Relaxed structures: Y2VAsO8

In Y2VAsO8, a fraction x of the Y atoms was replaced by Lu. Every composition used one cell of 12 atoms with 2 of these sites, and the atoms and the lattice relaxed.

Y2VAsO8 (I-4m2), relaxed in LDA+U (our DFT code):
{"group": "I-4m2", "cell": {"a": 7.005, "c": 6.215}, "sites": [["As", "2c", 0, 0.5, 0.25], ["O", "8i", 0, 0.1846, 0.6768], ["O", "8i", 0, 0.3174, 0.0737], ["V", "2b", 0, 0, 0.5], ["Y", "2a", 0, 0, 0], ["Y", "2d", 0, 0.5, 0.75]]}

Y2VAsO8 (I-4m2), relaxed in r2SCAN+D3(BJ)-ATM (our DFT code):
{"group": "I-4m2", "cell": {"a": 7.081, "c": 6.283}, "sites": [["As", "2c", 0, 0.5, 0.25], ["O", "8i", 0, 0.184, 0.6748], ["O", "8i", 0, 0.3184, 0.0765], ["V", "2b", 0, 0, 0.5], ["Y", "2a", 0, 0, 0], ["Y", "2d", 0, 0.5, 0.75]]}

YLuVAsO8 (I-4m2), relaxed in PBEsol (VASP):
{"group": "I-4m2", "cell": {"a": 7.043, "c": 6.244}, "sites": [["As", "2c", 0, 0.5, 0.25], ["Lu", "2a", 0, 0, 0], ["O", "8i", 0, 0.1842, 0.6781], ["O", "8i", 0, 0.3154, 0.0723], ["V", "2b", 0, 0, 0.5], ["Y", "2d", 0, 0.5, 0.75]]}

YLuVAsO8 (I-4m2), relaxed in LDA+U (our DFT code):
{"group": "I-4m2", "cell": {"a": 6.955, "c": 6.18}, "sites": [["As", "2c", 0, 0.5, 0.25], ["Lu", "2a", 0, 0, 0], ["O", "8i", 0, 0.1842, 0.6798], ["O", "8i", 0, 0.315, 0.0738], ["V", "2b", 0, 0, 0.5], ["Y", "2d", 0, 0.5, 0.75]]}

YLuVAsO8 (I-4m2), relaxed in mBEEF (VASP):
{"group": "I-4m2", "cell": {"a": 7.071, "c": 6.269}, "sites": [["As", "2c", 0, 0.5, 0.25], ["Lu", "2a", 0, 0, 0], ["O", "8i", 0, 0.1825, 0.6776], ["O", "8i", 0, 0.3164, 0.076], ["V", "2b", 0, 0, 0.5], ["Y", "2d", 0, 0.5, 0.75]]}

YLuVAsO8 (I-4m2), relaxed in r2SCAN+D3(BJ)-ATM (our DFT code):
{"group": "I-4m2", "cell": {"a": 7.028, "c": 6.247}, "sites": [["As", "2c", 0, 0.5, 0.25], ["Lu", "2a", 0, 0, 0], ["O", "8i", 0, 0.1837, 0.6776], ["O", "8i", 0, 0.316, 0.0765], ["V", "2b", 0, 0, 0.5], ["Y", "2d", 0, 0.5, 0.75]]}

Lu2VAsO8 (I-4m2), relaxed in r2SCAN (our DFT code):
{"group": "I-4m2", "cell": {"a": 6.987, "c": 6.226}, "sites": [["As", "2c", 0, 0.5, 0.25], ["Lu", "2a", 0, 0, 0], ["Lu", "2d", 0, 0.5, 0.75], ["O", "8i", 0, 0.1863, 0.6769], ["O", "8i", 0, 0.3168, 0.0735], ["V", "2b", 0, 0, 0.5]]}

Lu2VAsO8 (I-4m2), relaxed in LDA+U (our DFT code):
{"group": "I-4m2", "cell": {"a": 6.899, "c": 6.152}, "sites": [["As", "2c", 0, 0.5, 0.25], ["Lu", "2a", 0, 0, 0], ["Lu", "2d", 0, 0.5, 0.75], ["O", "8i", 0, 0.1871, 0.679], ["O", "8i", 0, 0.3157, 0.0706], ["V", "2b", 0, 0, 0.5]]}

Lu2VAsO8 (I-4m2), relaxed in mBEEF (VASP):
{"group": "I-4m2", "cell": {"a": 7.023, "c": 6.225}, "sites": [["As", "2c", 0, 0.5, 0.25], ["Lu", "2a", 0, 0, 0], ["Lu", "2d", 0, 0.5, 0.75], ["O", "8i", 0, 0.1852, 0.6773], ["O", "8i", 0, 0.3174, 0.0724], ["V", "2b", 0, 0, 0.5]]}

Lu2VAsO8 (I-4m2), relaxed in r2SCAN+D3(BJ)-ATM (our DFT code):
{"group": "I-4m2", "cell": {"a": 6.97, "c": 6.218}, "sites": [["As", "2c", 0, 0.5, 0.25], ["Lu", "2a", 0, 0, 0], ["Lu", "2d", 0, 0.5, 0.75], ["O", "8i", 0, 0.1865, 0.677], ["O", "8i", 0, 0.3165, 0.0735], ["V", "2b", 0, 0, 0.5]]}
